Relaxed point defects in InAlP2 (P-4m2)

Each is one defect in a periodic cell, named by the atoms that it adds and removes. Nearby atoms may have rearranged, and its site needn't be the most stable one. Unless it was free, the lattice is the bulk crystal's, which may come from another functional.

One P vacancy (Al12In12P23, charge +3), relaxed in r2SCAN:
47
Lattice="-4.0166 -8.0331 -5.6935 4.0166 -8.0331 5.6935 -8.0331 4.0166 5.6935" pbc="T T T"
Al -6.532 -6.032 -2.538
P -2.081 -12.047 -1.603
P -2.016 -8.055 -1.533
P -6.014 -8.05 -1.549
P -6.01 -4.012 -1.548
P -2.011 -3.999 -1.532
In -4.055 -12.002 -0.007
In -4.023 -7.995 0.03
In -4.013 -4.056 0.034
In -8.02 -4.042 0.052
P -4.036 -10.027 1.533
P -7.934 -1.998 1.521
P -4.003 -2.025 1.539
P -0.037 -10.087 1.579
P -8.005 -6.043 1.561
P -3.997 -6.027 1.574
P -0.007 -6.021 1.563
P -0.003 -1.957 1.573
Al -6.038 -10.037 2.804
Al -2.074 -10.042 2.842
Al -10.013 -6.003 2.803
Al -5.995 -6.011 2.843
Al -2.039 -2.017 2.838
Al -2 -6.025 2.866
Al -5.963 -2.015 2.872
Al -9.528 -2.012 3.179
P -5.95 -12.04 4.105
P -5.967 -8.051 4.123
P -2.01 -8.046 4.126
P 1.942 -8.042 4.091
P -6.029 -4.025 4.149
P -2.014 -4.011 4.125
P -6.015 0.007 4.142
In -8.045 -7.664 5.381
In -0.03 -8.087 5.689
In -3.982 -7.996 5.703
In -8.002 -4.012 5.733
In -4.012 -4.013 5.674
In -7.995 0.001 5.727
In -4.03 -0.021 5.717
P -4.033 -6.008 7.236
P -0.075 -6.027 7.169
P -4.017 -2.023 7.238
Al -6.024 -6.053 8.494
Al -2.04 -6.047 8.513
Al -6.013 -2.011 8.495
In -4.015 -4.389 11.062

One P vacancy (Al12In12P23, charge -3), loosely relaxed in r2SCAN:
47
Lattice="-4.0166 -8.0331 -5.6935 4.0166 -8.0331 5.6935 -8.0331 4.0166 5.6935" pbc="T T T"
Al -2.34 -6.186 -2.996
Al -5.7 -5.788 -3.009
Al -2.056 -10.064 -2.864
P -5.972 -7.894 -1.653
P -2.058 -12.063 -1.612
P -2.014 -4.114 -1.608
P -1.978 -8.085 -1.54
P -6.025 -3.935 -1.502
In -7.975 -8.016 -0.053
In -0.003 -8.161 0.03
In -4.007 -8.035 -0.038
In -8.034 -3.994 0.004
In -3.982 -3.992 -0.009
In -0.021 -3.948 -0.028
In -0.354 -12.669 0.33
P 0.021 -10.223 1.543
P -4.001 -10.025 1.54
P -8.041 -6.034 1.548
P -0.011 -6.042 1.508
P -0.005 -1.836 1.464
P -4.04 -6.029 1.558
P -8.111 -2.026 1.603
P -4.021 -1.98 1.554
Al 1.98 -6.056 2.849
Al -2.011 -6.005 2.832
Al -6.063 -2.03 2.827
Al -1.977 -1.915 2.812
Al 2.005 -10.066 2.885
Al -6.003 -10.045 2.868
Al -1.966 -10.008 2.854
Al -6.055 -6.107 2.897
P -5.972 -12.093 4.076
P -6.028 -4.048 4.138
P -2.019 -3.96 4.101
P -6.009 -0.018 4.126
P -6.174 -8.095 4.238
P -2.011 -7.995 4.157
P 2.119 -8.042 4.171
In -4.086 -8.082 5.684
In 0.074 -7.99 5.664
In -4.012 -4.022 5.694
In -0.009 -4.031 5.676
In -7.743 -11.5 5.899
P -4.007 -6.044 7.237
P -4.009 -1.998 7.231
P 0.076 -6.012 7.259
Al -1.959 -6.048 8.493

One P vacancy (Al12In12P23, charge +1), relaxed in r2SCAN:
47
Lattice="-4.0166 -8.0331 -5.6935 4.0166 -8.0331 5.6935 -8.0331 4.0166 5.6935" pbc="T T T"
Al -6.42 -6.032 -2.67
P -1.984 -12.072 -1.569
P -6.02 -8.039 -1.57
P -6.025 -4.02 -1.573
P -2 -8.053 -1.541
P -2.01 -3.997 -1.532
In -4.018 -8.007 0.012
In -4.033 -4.059 0.027
In -8.071 -4.045 -0.014
In -0.02 -15.651 0.079
In -0.01 -12.465 0.076
P 0.003 -10.235 1.517
P -4.014 -10.046 1.51
P -8.025 -6.03 1.542
P -0.008 -6.025 1.505
P -7.94 -1.998 1.491
P -3.997 -2.012 1.523
P 0.02 -1.818 1.519
P -4.033 -6.042 1.579
Al -2.01 -10.054 2.793
Al -6.006 -10.041 2.821
Al -10.025 -6.034 2.829
Al -1.994 -6.028 2.824
Al -1.987 -2.003 2.798
Al -6.049 -6.052 2.875
Al -5.97 -2.011 2.85
Al -9.592 -2.006 3.108
P -6.061 -12.017 4.149
P -2.002 -8.05 4.089
P 2.021 -8.021 4.133
P -6.021 -4.025 4.129
P -2 -4.007 4.09
P -6.025 0.011 4.125
P -6.056 -8.074 4.154
In -0.005 -8.057 5.645
In -4.013 -8.001 5.637
In 0.008 -3.991 5.629
In -7.991 -4.112 5.725
In -3.997 -4.007 5.665
In -4.036 -0.014 5.703
In -7.998 0.094 5.725
P -4.042 -6.019 7.213
P -0.115 -6.013 7.178
P -4.01 -2.019 7.227
Al -6.026 -6.019 8.517
Al -6.044 -2.015 8.508
Al -2.088 -6.001 8.553

One P vacancy (Al12In12P23, charge -1), relaxed in r2SCAN:
47
Lattice="-4.0166 -8.0331 -5.6935 4.0166 -8.0331 5.6935 -8.0331 4.0166 5.6935" pbc="T T T"
Al -2.07 -10.002 -2.882
Al -5.537 -6.003 -2.689
Al -2.49 -6.008 -2.698
P -2.038 -12.055 -1.654
P -2.048 -8.061 -1.52
P -6 -8.035 -1.494
P -6.007 -3.98 -1.464
P -2.039 -3.974 -1.512
In -3.954 -12.098 0.005
In -0.019 -8.156 -0.002
In -8.076 -3.973 0.026
In -0.011 -3.891 0.002
In -4.009 -8.085 0.065
In -4.01 -3.944 0.081
P 0.029 -10.301 1.453
P -8.067 -6.011 1.548
P -0.037 -6.028 1.466
P -0.05 -1.759 1.47
P -3.947 -10.091 1.572
P -4.023 -6.023 1.564
P -8.31 -1.996 1.629
P -4.096 -1.962 1.634
Al -5.973 -10.059 2.806
Al -6.051 -6.033 2.838
Al -2.003 -6.034 2.843
Al -1.919 -10.081 2.857
Al -6.189 -2.003 2.859
Al -2.011 -1.963 2.858
P 1.966 -8.055 4.038
P -6.001 -12.058 4.088
P -6.002 -8.057 4.092
P -1.969 -8.05 4.146
P -6.046 -4.027 4.135
P -1.964 -4.012 4.125
P -6.038 0.015 4.132
In -8.062 -11.599 5.57
In -8.048 -8.533 5.584
In -4.021 -8.08 5.686
In 0.052 -8.012 5.717
In -3.996 -4.022 5.659
In -4.03 0.008 5.694
P -3.925 -6.039 7.214
P -4.007 -2.018 7.223
P 0.293 -6.028 7.309
Al -5.996 -6.069 8.481
Al -1.862 -6.029 8.504
Al -6.076 -2.021 8.463

One P vacancy (Al12In12P23, charge +2, atomic moments summing to 0.4 μB), relaxed in r2SCAN:
47
Lattice="-4.0166 -8.0331 -5.6935 4.0166 -8.0331 5.6935 -8.0331 4.0166 5.6935" pbc="T T T"
Al -6.463 -6.032 -2.612
P -2.047 -12.067 -1.589
P -6.016 -8.047 -1.561
P -6.009 -4.016 -1.563
P -2.015 -8.051 -1.544
P -2.013 -4.001 -1.535
In -4.021 -8 0.02
In -4.021 -4.057 0.035
In -8.033 -4.044 0.016
P -4.02 -10.036 1.518
P -0.012 -6.025 1.523
P -7.932 -2 1.504
P -3.998 -2.016 1.531
P -0.013 -10.135 1.555
P -8.014 -6.037 1.55
P -4.023 -6.035 1.581
P 0.014 -1.915 1.553
Al -6.016 -10.036 2.808
Al -2.04 -10.044 2.821
Al -10.01 -6.022 2.824
Al -1.998 -6.025 2.84
Al -2.011 -2.014 2.82
Al -6.031 -6.028 2.866
Al -5.965 -2.014 2.863
Al -9.575 -2.009 3.125
P -5.989 -12.024 4.123
P -6.001 -8.065 4.135
P -2.007 -8.043 4.107
P 1.971 -8.024 4.107
P -6.027 -4.023 4.141
P -2.013 -4.011 4.11
P -6.018 0.006 4.133
In -8.045 -8.056 5.595
In -0.024 -8.067 5.67
In -3.993 -8 5.673
In -8.004 -4.061 5.716
In -4.01 -4.009 5.673
In -0.024 -3.984 5.66
In -7.998 0.043 5.714
In -4.032 -0.015 5.707
P -4.035 -6.014 7.226
P -0.101 -6.019 7.18
P -4.012 -2.019 7.233
Al -6.017 -6.034 8.514
Al -2.068 -6.026 8.543
Al -6.035 -2.012 8.491
In -4.022 -4.001 11.281

One P vacancy (Al12In12P23, charge -2, atomic moments summing to 0.4 μB), loosely relaxed in r2SCAN:
47
Lattice="-4.0166 -8.0331 -5.6935 4.0166 -8.0331 5.6935 -8.0331 4.0166 5.6935" pbc="T T T"
Al -6.019 -5.779 -3.069
Al -2.016 -10.101 -2.841
P -5.977 -7.874 -1.714
P -2.007 -4.14 -1.636
P -2.031 -12.09 -1.549
P -1.956 -8.093 -1.548
P -6.032 -3.945 -1.546
In -7.967 -8.008 -0.065
In -4.016 -8.007 -0.069
In 0.019 -8.147 0.036
In -8.017 -4.023 -0.016
In -3.99 -4.034 -0.035
In -11.682 -3.502 0.351
In -0.389 -12.625 0.456
P -4.032 -10.001 1.52
P -8.027 -6.04 1.545
P 0.004 -6.049 1.532
P -7.959 -2.026 1.543
P -3.982 -1.997 1.505
P 0.039 -1.887 1.488
P 0.01 -10.196 1.576
P -4.056 -6.04 1.557
Al -10.065 -2.195 2.662
Al -2.004 -9.988 2.836
Al -2.018 -5.997 2.815
Al -5.976 -2.036 2.828
Al -1.963 -1.922 2.778
Al -6.019 -10.027 2.878
Al 2.001 -10.046 2.911
Al -6.065 -6.119 2.918
Al 2.006 -6.063 2.87
P -5.994 -12.066 4.111
P -2.03 -7.983 4.133
P -6.019 -4.049 4.137
P -2.042 -3.948 4.077
P -6.004 -0.021 4.123
P 2.154 -8.023 4.236
P -6.205 -8.107 4.288
In 0.046 -7.999 5.636
In -0.05 -3.993 5.646
In -4.082 -8.053 5.671
In -4.014 -4.015 5.699
In -8.044 0.026 5.663
P -4.051 -6.035 7.242
P -0.094 -5.995 7.203
P -4.003 -1.988 7.223
Al -2.051 -6.033 8.531

One Al vacancy (Al11In12P24, charge -3), relaxed in r2SCAN:
47
Lattice="-4.0166 -8.0331 -5.6935 4.0166 -8.0331 5.6935 -8.0331 4.0166 5.6935" pbc="T T T"
Al -6.009 -6.022 -2.934
Al -1.997 -10.013 -2.764
P -2.01 -12.074 -1.571
P -6.022 -8.02 -1.561
P -2.006 -7.989 -1.64
P -2.015 -4.063 -1.648
P -6.035 -4.039 -1.571
In -3.927 -8.06 -0.067
In -0.087 -8.076 -0.066
In -3.939 -3.976 -0.08
In -0.101 -3.966 -0.067
In -4.005 -12.047 0.002
In -8.027 -8.014 -0.004
In -0.042 -15.979 0.083
In -0.038 -12.125 0.077
In -7.989 -3.928 0.068
P -4.018 -6.019 1.507
P -0.007 -6.018 1.487
P 0.039 -14.051 1.643
P -4.044 -10.04 1.573
P 0.008 -10.037 1.561
P -8.026 -6.022 1.565
P -8.069 -2.004 1.643
P -3.981 -2.002 1.563
P 0.042 -2.004 1.558
Al -2.001 -10.058 2.845
Al -6.007 -6.035 2.85
Al -2.003 -6.023 2.796
Al 1.972 -6.026 2.824
Al -6.04 -2 2.772
Al -1.965 -1.988 2.831
Al 1.988 -10.066 2.935
Al -6.037 -10.047 2.898
P -2.015 -8.018 4.114
P 2.003 -8.003 4.128
P -6.021 -4.01 4.129
P -2.003 -4.015 4.125
P -6.032 -0.004 4.148
P -6.038 -12.048 4.2
P -6.028 -8.031 4.184
In -0.001 -8.033 5.687
In -4.022 -4.03 5.691
In -3.986 -8.112 5.767
P -4.019 -2.006 7.247
P -4.047 -6.019 7.26
P -0.063 -6.022 7.253
Al -2.05 -6.011 8.574

One Al vacancy (Al11In12P24, charge -2, atomic moments summing to 0.5 μB), loosely relaxed in r2SCAN:
47
Lattice="-4.0166 -8.0331 -5.6935 4.0166 -8.0331 5.6935 -8.0331 4.0166 5.6935" pbc="T T T"
P -3.963 -6.051 -4.021
Al -6.018 -6.022 -2.934
P -6.039 -8.022 -1.577
P -2.03 -4.06 -1.642
P -6.031 -4.035 -1.582
P -1.988 -12.045 -1.546
P -2.007 -8.129 -1.529
In -3.952 -3.967 -0.076
In -0.101 -3.961 -0.083
In -4.026 -8.013 -0.022
In -0.041 -15.969 0.057
In 0 -12.148 0.088
In -7.984 -3.909 0.051
P -0.002 -10.043 1.547
P -8.003 -6.012 1.531
P -4.023 -5.99 1.524
P -0.003 -5.984 1.507
P 0.022 -1.995 1.526
P -4.035 -10.034 1.556
P -3.984 -2 1.555
P -8.086 -2.032 1.675
Al -2.006 -10.048 2.848
Al -10.023 -6.045 2.809
Al -2.008 -6.032 2.815
Al 1.99 -6.007 2.825
Al -6.038 -1.992 2.769
Al -1.973 -1.997 2.825
Al 1.991 -10.058 2.914
Al -6.036 -10.043 2.889
Al -6.013 -6.036 2.86
P -2.029 -8.028 4.132
P 2 -7.99 4.123
P -6.004 -4.001 4.12
P -2.005 -4.017 4.12
P -6.039 0 4.14
P -6.029 -12.041 4.19
P -6.02 -8.036 4.183
In -0.002 -8.033 5.684
In -8.022 -4.01 5.67
In -4.014 -4.036 5.699
In 0.005 -4.019 5.689
In -4.023 0.013 5.677
In -4.004 -8.128 5.789
P -0.061 -6.02 7.246
P -4.016 -2.001 7.241
P -4.048 -6.027 7.262
Al -2.047 -6.007 8.572

One In vacancy (Al12In11P24, charge -3), relaxed in r2SCAN:
47
Lattice="-4.0166 -8.0331 -5.6935 4.0166 -8.0331 5.6935 -8.0331 4.0166 5.6935" pbc="T T T"
Al -2.109 -10.07 -2.876
Al -5.924 -6.006 -2.893
Al -2.111 -5.994 -2.879
P -1.975 -12.083 -1.562
P -6.032 -8.028 -1.561
P -2.003 -8.03 -1.572
P -1.987 -3.988 -1.553
P -6.057 -4.014 -1.533
In -8.184 -4.009 -0.077
In -3.977 -12.081 0.001
In -4.012 -8.036 -0.017
In -0.022 -8.035 0.012
In -4.013 -3.987 -0.015
In -0.002 -12.192 0.078
In -0.009 -3.873 0.076
P 0.005 -14.25 1.477
P 0.008 -10.067 1.537
P -4.017 -10.044 1.547
P 0.001 -5.999 1.534
P 0.004 -1.816 1.481
P -8.07 -6.007 1.551
P -4.026 -6.017 1.554
P -8.066 -2.019 1.558
P -3.998 -1.988 1.564
Al -1.994 -10.05 2.843
Al -6.057 -6.044 2.843
Al -1.993 -6.035 2.847
Al -6.035 -1.987 2.829
Al -1.908 -2.014 2.805
Al -6.03 -10.148 2.885
Al 1.998 -9.947 2.9
Al 1.994 -6.128 2.897
P -6.047 -8.065 4.127
P -6.035 -4.015 4.131
P -2.007 -4.022 4.148
P -6.055 0.024 4.128
P -6.234 -12.061 4.209
P -1.983 -8.041 4.151
P 2.227 -8.037 4.221
In 0.162 -8.031 5.62
In -4.021 -8.043 5.688
In -4.017 -4.027 5.709
In -4.034 0.008 5.684
P 0.03 -6.055 7.249
P -4.028 -2.001 7.242
P -4.021 -6.042 7.251
Al -1.987 -5.934 8.565

One In vacancy (Al12In11P24, charge -2, atomic moments summing to 0.5 μB), relaxed in r2SCAN:
47
Lattice="-4.0166 -8.0331 -5.6935 4.0166 -8.0331 5.6935 -8.0331 4.0166 5.6935" pbc="T T T"
Al -5.995 -6.034 -2.866
Al -2.037 -10.035 -2.837
Al -2.041 -6.021 -2.85
P -1.992 -12.086 -1.575
P -6.044 -4.023 -1.551
P -2.011 -3.984 -1.568
P -6.053 -8.025 -1.526
P -1.987 -8.025 -1.532
In -8.171 -4.011 -0.095
In 0.007 -12.204 0.014
In -3.984 -12.072 0.002
In -4.016 -8.035 0.004
In 0.011 -8.033 0.029
In -4.022 -3.996 -0.006
In -0.01 -3.866 0.007
P 0.01 -10.099 1.523
P -4.02 -10.048 1.547
P -8.057 -5.993 1.55
P 0.007 -5.967 1.53
P -8.051 -2.025 1.542
P 0.004 -14.234 1.551
P -4.026 -6.015 1.558
P -4.014 -1.981 1.551
P 0.002 -1.847 1.562
Al -1.997 -10.058 2.828
Al -6.05 -6.041 2.847
Al -1.994 -6.028 2.839
Al -6.038 -1.989 2.831
Al -1.982 -1.986 2.842
Al -6.029 -10.154 2.881
Al 2.002 -9.949 2.877
Al 2.001 -6.129 2.885
P -6.029 -8.073 4.116
P -1.987 -8.044 4.127
P -6.029 -4.013 4.129
P -2 -4.016 4.138
P -6.042 0.036 4.116
P -6.234 -12.062 4.216
P 2.214 -8.042 4.215
In 0.137 -8.035 5.599
In -4.009 -8.04 5.681
In -4.014 -4.023 5.698
In -4.056 0.007 5.712
P 0.013 -6.06 7.229
P -4.017 -6.038 7.237
P -4.027 -2.01 7.244
Al -1.993 -5.925 8.555

One interstitial P atom (Al12In12P25, charge +1), loosely relaxed in r2SCAN:
49
Lattice="-4.0166 -8.0331 -5.6935 4.0166 -8.0331 5.6935 -8.0331 4.0166 5.6935" pbc="T T T"
Al -6.174 -5.978 -2.889
P -3.25 -5.567 -2.265
P -2.053 -12.185 -1.593
P -6.027 -8.002 -1.629
P -6.054 -3.968 -1.613
P -1.897 -8.529 -1.477
P -2.199 -3.782 -1.524
In -3.998 -7.93 -0.12
In -8.044 -4.104 -0.118
In -0.068 -4.063 -0.068
In -12.032 -4.012 0.002
In -4.17 -3.846 0.112
P -7.852 -2.072 1.419
P -0.211 -13.911 1.45
P -4.06 -9.963 1.475
P -8.017 -6.081 1.468
P -0.037 -6.056 1.491
P -4.013 -5.968 1.495
P -0.005 -2.041 1.488
P -0.048 -10.045 1.566
P -4 -1.87 1.593
Al -10.02 -6.287 2.723
Al -6.052 -10.03 2.777
Al -2.094 -9.992 2.809
Al 1.946 -9.92 2.797
Al -6.016 -6.036 2.78
Al -2.029 -6.015 2.809
Al -9.501 -2.758 2.825
Al -1.981 -1.99 2.818
Al -5.964 -1.996 2.861
P -6.069 -12.022 4.096
P -6.047 -8.03 4.085
P -2.059 -8.006 4.123
P -6.003 -4.033 4.088
P -2.004 -4.003 4.08
P -6.084 0.008 4.114
P 1.987 -7.997 4.165
In -8.067 -7.908 5.577
In -3.993 -4.027 5.637
In -4.019 -0.043 5.607
In -4.08 -8 5.669
In -0.055 -7.955 5.671
In -7.933 -4.08 5.713
In -0.032 -3.966 5.668
P -4.092 -6.01 7.22
P -0.132 -5.962 7.219
P -4.04 -2.026 7.182
Al -2.103 -6.014 8.52
Al -6.04 -2.069 8.475

One interstitial P atom (Al12In12P25, charge +3), relaxed in r2SCAN:
49
Lattice="-4.0166 -8.0331 -5.6935 4.0166 -8.0331 5.6935 -8.0331 4.0166 5.6935" pbc="T T T"
P -4.018 -8.028 -2.849
Al -6.14 -5.913 -2.848
P -2.022 -12.1 -1.55
P -5.956 -8.029 -1.604
P -2.077 -8.034 -1.6
P -6.031 -3.989 -1.521
P -2.025 -3.963 -1.535
In -8.033 -4 0.019
In -4.029 -4.019 0.007
In -4.015 -8.029 0.222
P -7.976 -6.02 1.541
P -0.02 -5.992 1.547
P -7.996 -1.99 1.537
P -4.044 -2.004 1.528
P -0.001 -14.112 1.61
P -4.009 -10.094 1.582
P -0.031 -10.073 1.554
P -4.013 -5.974 1.6
P 0.009 -1.951 1.606
Al -6.021 -10.052 2.847
Al -9.928 -6.134 2.842
Al -2.114 -2.119 2.845
Al -6.019 -2.019 2.843
Al -9.93 -1.895 2.844
Al -2.019 -10.038 2.877
Al -6.017 -6.04 2.884
Al -2.009 -6.031 2.874
P -5.969 -12.067 4.11
P -5.993 -8.059 4.139
P -2.002 -8.034 4.129
P 1.948 -8.036 4.09
P -6.041 -4.018 4.135
P -5.98 0.01 4.108
P -2.026 -4.049 4.164
In -8.014 -7.957 5.608
In -8.007 -0.071 5.605
In -3.987 -8.019 5.688
In -0.017 -8.032 5.687
In -4.035 -4.04 5.7
In -0.016 -4.011 5.679
In -7.949 -4.018 5.763
In -4.09 -0.019 5.768
P -4.022 -6.034 7.242
P -0.028 -6.019 7.206
P -4.001 -2.035 7.242
Al -6.02 -6.021 8.506
Al -2.012 -6.021 8.503
Al -6.015 -2.016 8.508
In -4.022 -4.019 11.165

One interstitial P atom (Al12In12P25, charge -1), loosely relaxed in r2SCAN:
49
Lattice="-4.0166 -8.0331 -5.6935 4.0166 -8.0331 5.6935 -8.0331 4.0166 5.6935" pbc="T T T"
In -4.066 -7.994 -5.61
Al -1.999 -10.001 -2.805
Al -6.081 -5.963 -2.787
Al -2.004 -5.977 -2.822
P -1.989 -12.026 -1.529
P -6.066 -7.979 -1.52
P -1.993 -7.982 -1.533
P -2.001 -3.968 -1.528
P -6.082 -3.95 -1.527
P -10.033 -5.089 -1.097
In -4.015 -12.022 -0.01
In -4.018 -7.959 -0.023
In 0.005 -7.994 0.035
In -8.081 -7.892 0.02
In -4.027 -3.965 -0.014
In 0.018 -3.931 0.027
In -8.01 -3.963 0.091
P -4 -9.979 1.493
P -4.008 -5.963 1.55
P 0 -10.023 1.559
P 0.007 -5.975 1.574
P -4.012 -1.975 1.556
P -0.058 -13.995 1.673
P -7.985 -5.972 1.671
P -7.986 -1.956 1.659
P -0.044 -1.982 1.673
Al -6.029 -9.727 2.695
Al -2.02 -10.002 2.836
Al -2.005 -5.988 2.852
Al -5.984 -5.896 2.895
Al -5.992 -2.034 2.895
Al -2.043 -1.982 2.913
P -2.005 -8.009 4.13
P 2.06 -8.015 4.11
P -6.01 -7.835 4.138
P -5.997 -3.967 4.209
P -2.03 -3.999 4.171
P -6.028 -0.103 4.154
P -6.047 -10.866 4.615
In 0.039 -8.029 5.645
In -7.996 -8.053 5.708
In -4.031 -8.089 5.673
In -3.997 -3.985 5.749
P -4.039 -6.051 7.192
P 0.015 -6.027 7.191
P -4.036 -1.919 7.201
Al -2.02 -6.258 8.383
Al -6.007 -6.012 8.528
Al -6 -1.965 8.546

One interstitial P atom (Al12In12P25, charge -3), relaxed in r2SCAN:
49
Lattice="-4.0166 -8.0331 -5.6935 4.0166 -8.0331 5.6935 -8.0331 4.0166 5.6935" pbc="T T T"
Al -6.273 -6.039 -2.672
P -2 -4.039 -1.69
P -2.02 -7.978 -1.637
P -2.003 -12.052 -1.526
P -6.138 -3.967 -1.498
P -6.083 -8.082 -1.438
In -3.991 -3.98 -0.124
In -3.991 -8.038 0.013
In -8.212 -3.868 -0.006
In -3.992 -12.052 0.082
In -8.002 -8.028 0.208
P -0.02 -10.048 1.495
P -0.011 -6.015 1.527
P -8.042 -5.888 1.537
P -3.953 -5.942 1.465
P -3.888 -2.028 1.539
P 0.04 -1.991 1.534
P -4.084 -10.033 1.635
P -0.37 -14.051 1.77
P -7.693 -1.985 1.761
Al -10.047 -1.993 2.488
Al -5.982 -5.763 2.705
Al -2.019 -10.054 2.814
Al -2.002 -6.022 2.847
Al -10.018 -6.022 2.86
Al 1.983 -6.029 2.863
Al -1.932 -2.006 2.87
Al -5.785 -2.001 2.991
Al -6.052 -10.05 3.203
P -6.065 -12.404 3.912
P -6.048 -7.684 3.876
P -2.027 -8.053 4.118
P 2.033 -8.05 4.115
P -5.898 -3.97 4.238
P -1.974 -4.021 4.177
P -5.921 -0.046 4.264
In -4.153 -8.177 5.601
In 0.025 -8.083 5.639
In -8.034 -4.009 5.621
In -8.057 0.016 5.635
In -7.949 -11.938 5.694
P -6.065 -10.029 5.677
In -7.933 -8.127 5.677
In -3.932 -4.041 5.828
P -4.074 -6.166 7.167
P -0.076 -6.119 7.205
P -3.98 -2.031 7.401
Al -2.082 -6.292 8.421
Al -6.038 -6.018 8.481

One interstitial P atom (Al12In12P25, charge +2, atomic moments summing to 0.5 μB), loosely relaxed in r2SCAN:
49
Lattice="-4.0166 -8.0331 -5.6935 4.0166 -8.0331 5.6935 -8.0331 4.0166 5.6935" pbc="T T T"
P -4.412 -8.041 -3.135
Al -6.134 -5.913 -2.828
P -2.014 -12.075 -1.565
P -2.033 -3.995 -1.558
P -6.018 -8.026 -1.516
P -2.029 -8.031 -1.544
P -6.013 -3.976 -1.514
In -4.002 -12.029 0
In -8.002 -4 0.048
In -4.007 -4.03 0.022
In -3.972 -8.022 0.124
P -0.002 -10.05 1.545
P 0.005 -6.02 1.547
P -4.041 -2.006 1.542
P 0.006 -14.06 1.569
P -3.989 -10.059 1.575
P -7.985 -6.008 1.584
P -3.997 -6 1.596
P -8.008 -1.995 1.571
P 0.022 -2.013 1.571
Al -5.989 -10.034 2.846
Al -1.991 -10.028 2.865
Al -9.967 -6.051 2.883
Al -5.99 -6.024 2.889
Al -1.987 -6.039 2.866
Al -2.116 -2.115 2.868
Al -9.978 -1.982 2.874
Al -6.017 -2.029 2.868
P -5.922 -12.06 4.105
P -5.982 -8.048 4.149
P -1.987 -8.035 4.148
P 1.964 -8.043 4.086
P -6 0.006 4.13
P -2.001 -4.057 4.173
P -6.01 -4.018 4.163
In -8.023 -7.941 5.606
In -8.043 -0.096 5.606
In -3.979 -8.034 5.707
In 0.013 -8.037 5.696
In -8.022 -4.018 5.691
In -4.014 -4.035 5.71
In -4.121 0 5.803
P -0.014 -6.021 7.213
P -4.003 -6.033 7.253
P -3.985 -2.032 7.261
Al -6.016 -6.039 8.504
Al -1.996 -6.031 8.517
Al -6.01 -2.008 8.512
In -3.989 -4.025 11.127

One interstitial P atom (Al12In12P25, charge -2, atomic moments summing to 0.5 μB), loosely relaxed in r2SCAN:
49
Lattice="-4.0166 -8.0331 -5.6935 4.0166 -8.0331 5.6935 -8.0331 4.0166 5.6935" pbc="T T T"
Al -2 -10.032 -2.835
Al -6.216 -6.045 -2.697
P -2.004 -4.044 -1.67
P -2.029 -7.981 -1.625
P -2.029 -12.05 -1.538
P -6.07 -8.076 -1.455
P -6.09 -3.98 -1.519
In -3.984 -3.993 -0.09
In -3.999 -8.027 0.018
In -0.031 -4.01 -0.042
In -8.138 -3.906 -0.017
In -4.009 -12.055 0.079
In -7.989 -8.028 0.192
P -0.018 -10.048 1.497
P -3.976 -5.954 1.503
P -0.024 -6.016 1.539
P -3.916 -2.025 1.545
P 0.022 -1.991 1.534
P -4.066 -10.031 1.62
P -8.034 -5.907 1.56
P -0.298 -14.058 1.711
P -7.754 -1.994 1.72
Al -10.048 -1.999 2.531
Al -2.011 -10.053 2.816
Al -5.991 -5.753 2.763
Al -2.009 -6.018 2.86
Al 1.976 -6.026 2.859
Al -1.952 -2.009 2.871
Al -5.825 -2.004 2.981
Al -6.032 -10.042 3.111
P -6.044 -7.705 3.924
P -6.035 -12.375 3.952
P -2.011 -8.054 4.12
P 2.012 -8.049 4.11
P -1.987 -4.018 4.181
P -5.924 -3.949 4.254
P -5.934 -0.066 4.274
P -6.05 -10.028 5.49
In -4.096 -8.14 5.608
In -8.053 -4.003 5.641
In -7.987 -11.976 5.661
In -7.982 -8.101 5.653
In 0.02 -8.071 5.663
In -3.938 -4.034 5.826
P -4.05 -6.145 7.202
P -0.065 -6.102 7.233
P -3.987 -2.025 7.391
Al -2.065 -6.297 8.477
Al -6.041 -6.029 8.489

One interstitial Al atom (Al13In12P24, charge +3), relaxed in r2SCAN:
49
Lattice="-4.0166 -8.0331 -5.6935 4.0166 -8.0331 5.6935 -8.0331 4.0166 5.6935" pbc="T T T"
Al -3.991 -8.038 -2.871
Al -6.1 -5.933 -2.867
P -2.002 -12.091 -1.564
P -5.974 -8.034 -1.597
P -2.006 -8.029 -1.592
P -1.997 -3.981 -1.557
P -6 -3.997 -1.545
In -8.002 -3.999 -0.006
In -4.001 -4.012 -0.007
In -3.991 -8.03 0.179
P 0.002 -10.079 1.546
P -7.969 -6.015 1.523
P 0.008 -5.994 1.543
P -7.982 -1.992 1.519
P -4.018 -2.002 1.516
P 0.024 -1.982 1.55
P 0.018 -14.087 1.555
P -3.99 -10.09 1.557
P -3.993 -5.977 1.572
Al -6 -10.044 2.827
Al -9.925 -6.114 2.826
Al -2.081 -2.104 2.828
Al -6 -2.013 2.828
Al -9.924 -1.918 2.822
Al -1.995 -10.041 2.853
Al -5.996 -6.031 2.857
Al -1.99 -6.031 2.853
P -5.949 -12.052 4.098
P -5.971 -8.05 4.117
P -1.985 -8.036 4.111
P 1.973 -8.038 4.078
P -6.023 -4.015 4.119
P -2.002 -4.04 4.141
P -5.955 0.016 4.092
In -7.99 -7.952 5.584
In -7.979 -0.09 5.578
In -3.97 -8.017 5.673
In 0.002 -8.034 5.667
In -4.012 -4.036 5.676
In 0.005 -4.02 5.669
In -7.911 -4.022 5.77
In -4.07 -0.016 5.755
P -3.996 -6.028 7.225
P 0 -6.027 7.195
P -3.981 -2.033 7.225
Al -5.992 -6.027 8.493
Al -1.989 -6.01 8.492
Al -5.992 -2.016 8.497
In -4 -4.017 11.163
